Relaxed point defects in HfNi (Pnma)

Each is one defect in a periodic cell, named by the atoms that it adds and removes. Nearby atoms may have rearranged, and its site needn't be the most stable one. Unless it was free, the lattice is the bulk crystal's, which may come from another functional.

One Hf vacancy (Hf31Ni32), relaxed in r2SCAN:
63
Lattice="6.1725 -8.2822 0 0 -16.5644 0 -12.345 8.2822 -10.0369" pbc="T T T"
Ni -9.633 -9.303 -9.338
Ni -11.351 -7.247 -9.337
Ni -9.633 -5.191 -9.338
Hf -11.236 -3.066 -9.326
Ni -9.464 -1.019 -9.314
Hf -11.24 1.035 -9.275
Ni -9.464 3.089 -9.314
Hf -11.236 5.137 -9.326
Ni -6.295 -13.491 -8.319
Hf -8.129 -11.402 -8.296
Ni -6.459 -9.294 -8.257
Hf -8.231 -7.247 -8.267
Ni -6.459 -5.2 -8.257
Hf -8.129 -3.092 -8.296
Ni -6.295 -1.003 -8.319
Hf -8.064 1.035 -8.283
Ni -5.786 1.035 -6.885
Hf -4.176 -13.425 -6.817
Ni -5.953 -11.398 -6.801
Hf -4.211 -9.31 -6.806
Ni -5.981 -7.247 -6.762
Hf -4.211 -5.184 -6.806
Ni -5.953 -3.095 -6.801
Hf -4.176 -1.069 -6.817
Ni -2.831 -15.529 -5.761
Ni -2.827 -11.37 -5.769
Hf -1.106 -9.269 -5.783
Hf -1.106 -5.225 -5.783
Ni -2.827 -3.124 -5.769
Hf -1.127 -17.604 -5.742
Hf -1.127 -13.455 -5.742
Ni -2.884 -7.247 -5.746
Ni -3.333 -13.447 -4.286
Hf -5.053 -11.393 -4.285
Ni -3.325 -9.311 -4.288
Ni -3.325 -5.183 -4.288
Hf -5.053 -3.101 -4.285
Ni -3.333 -1.046 -4.286
Hf -5.054 1.035 -4.331
Hf -5.084 -7.247 -4.246
Ni -0.262 -17.595 -3.216
Hf -1.957 -15.529 -3.226
Ni -0.262 -13.463 -3.216
Hf -1.977 -11.366 -3.24
Ni -0.239 -9.302 -3.246
Hf -1.996 -7.247 -3.184
Ni -0.239 -5.192 -3.246
Hf -1.977 -3.128 -3.24
Hf 1.947 -17.598 -1.8
Hf 1.947 -13.46 -1.8
Ni 0.174 -11.389 -1.751
Hf 1.971 -9.344 -1.776
Ni 0.331 -7.247 -1.792
Hf 1.971 -5.15 -1.776
Ni 0.174 -3.105 -1.751
Ni 3.282 -7.247 -0.767
Hf 5.114 -21.881 -0.702
Ni 3.354 -19.674 -0.736
Hf 5 -17.538 -0.729
Ni 3.133 -15.529 -0.714
Hf 5 -13.521 -0.729
Ni 3.354 -11.384 -0.736
Hf 5.114 -9.178 -0.702

One Ni vacancy (Hf32Ni31), relaxed in r2SCAN:
63
Lattice="6.1725 -8.2822 0 0 -16.5644 0 -12.345 8.2822 -10.0369" pbc="T T T"
Ni -9.5 -9.324 -9.304
Hf -11.233 -7.247 -9.259
Ni -9.5 -5.17 -9.304
Hf -11.208 -3.081 -9.296
Ni -9.467 -1.026 -9.286
Hf -11.199 1.035 -9.284
Ni -9.467 3.097 -9.286
Hf -11.208 5.152 -9.296
Hf -8.135 -11.376 -8.254
Ni -6.408 -9.309 -8.258
Hf -8.136 -7.247 -8.271
Ni -6.408 -5.185 -8.258
Hf -8.135 -3.118 -8.254
Ni -6.389 -13.458 -8.239
Ni -6.389 -1.036 -8.239
Hf -8.085 1.035 -8.228
Hf -4.189 -13.471 -6.821
Ni -5.928 -11.389 -6.799
Hf -4.21 -9.31 -6.789
Ni -5.952 -7.247 -6.776
Hf -4.21 -5.184 -6.789
Ni -5.928 -3.105 -6.799
Hf -4.189 -1.023 -6.821
Hf -1.13 -17.609 -5.751
Ni -2.83 -15.529 -5.771
Hf -1.13 -13.45 -5.751
Ni -2.874 -11.394 -5.758
Hf -1.154 -9.304 -5.763
Ni -2.871 -7.247 -5.755
Hf -1.154 -5.19 -5.763
Ni -2.874 -3.1 -5.758
Ni -3.352 -13.47 -4.294
Hf -5.071 -11.401 -4.291
Ni -3.345 -9.325 -4.281
Hf -5.082 -7.247 -4.263
Ni -3.345 -5.169 -4.281
Hf -5.071 -3.093 -4.291
Ni -3.352 -1.024 -4.294
Hf -5.026 1.035 -4.259
Ni -0.236 -9.302 -3.274
Hf -1.971 -7.247 -3.263
Ni -0.236 -5.192 -3.274
Ni -0.238 -17.605 -3.231
Hf -1.972 -15.529 -3.237
Ni -0.238 -13.453 -3.231
Hf -1.975 -11.396 -3.248
Hf -1.975 -3.098 -3.248
Hf 1.963 -17.613 -1.767
Hf 1.963 -13.445 -1.767
Ni 0.232 -11.372 -1.767
Hf 1.972 -9.31 -1.76
Ni 0.254 -7.247 -1.796
Hf 1.972 -5.183 -1.76
Ni 0.232 -3.122 -1.767
Ni 0.249 -15.529 -1.735
Hf 5.071 -21.743 -0.718
Ni 3.343 -19.678 -0.73
Hf 5.057 -17.586 -0.742
Ni 3.288 -15.529 -0.736
Hf 5.057 -13.472 -0.742
Ni 3.343 -11.38 -0.73
Hf 5.071 -9.315 -0.718
Ni 3.364 -7.247 -0.703
